Relaxed crystal structures

NaNi2IO6 (R3), relaxed in r2SCAN+U:
{"group": "R3", "cell": {"a": 5.193, "c": 14.294}, "sites": [["Na", "3a", 0, 0, 0], ["Ni", "3a", 0, 0, 0.2016], ["Ni", "3a", 0, 0, 0.7139], ["I", "3a", 0, 0, 0.5183], ["O", "9b", 0.0258, 0.3496, 0.1163], ["O", "9b", 0.0689, 0.6993, 0.2688]]}

NaNi2IO6 (R-3), relaxed in r2SCAN+U:
{"group": "R-3", "cell": {"a": 5.175, "c": 16.714}, "sites": [["I", "3a", 0, 0, 0], ["Na", "3b", 0, 0, 0.5], ["Ni", "6c", 0, 0, 0.3262], ["O", "18f", 0.3007, -0.0145, 0.0618]]}

NiCrO4·H2O (C2/c), relaxed in r2SCAN+U:
{"group": "C2/c", "cell": {"a": 6.882, "b": 8.118, "c": 7.603, "beta": 116.98}, "sites": [["Ni", "4a", 0, 0, 0], ["Cr", "4e", 0, 0.3297, 0.25], ["O", "4e", 0, 0.8765, 0.25], ["O", "8f", 0.1154, 0.2132, 0.1453], ["O", "8f", 0.1898, 0.4435, 0.4163], ["H", "8f", 0.1292, 0.1966, 0.8007]]}
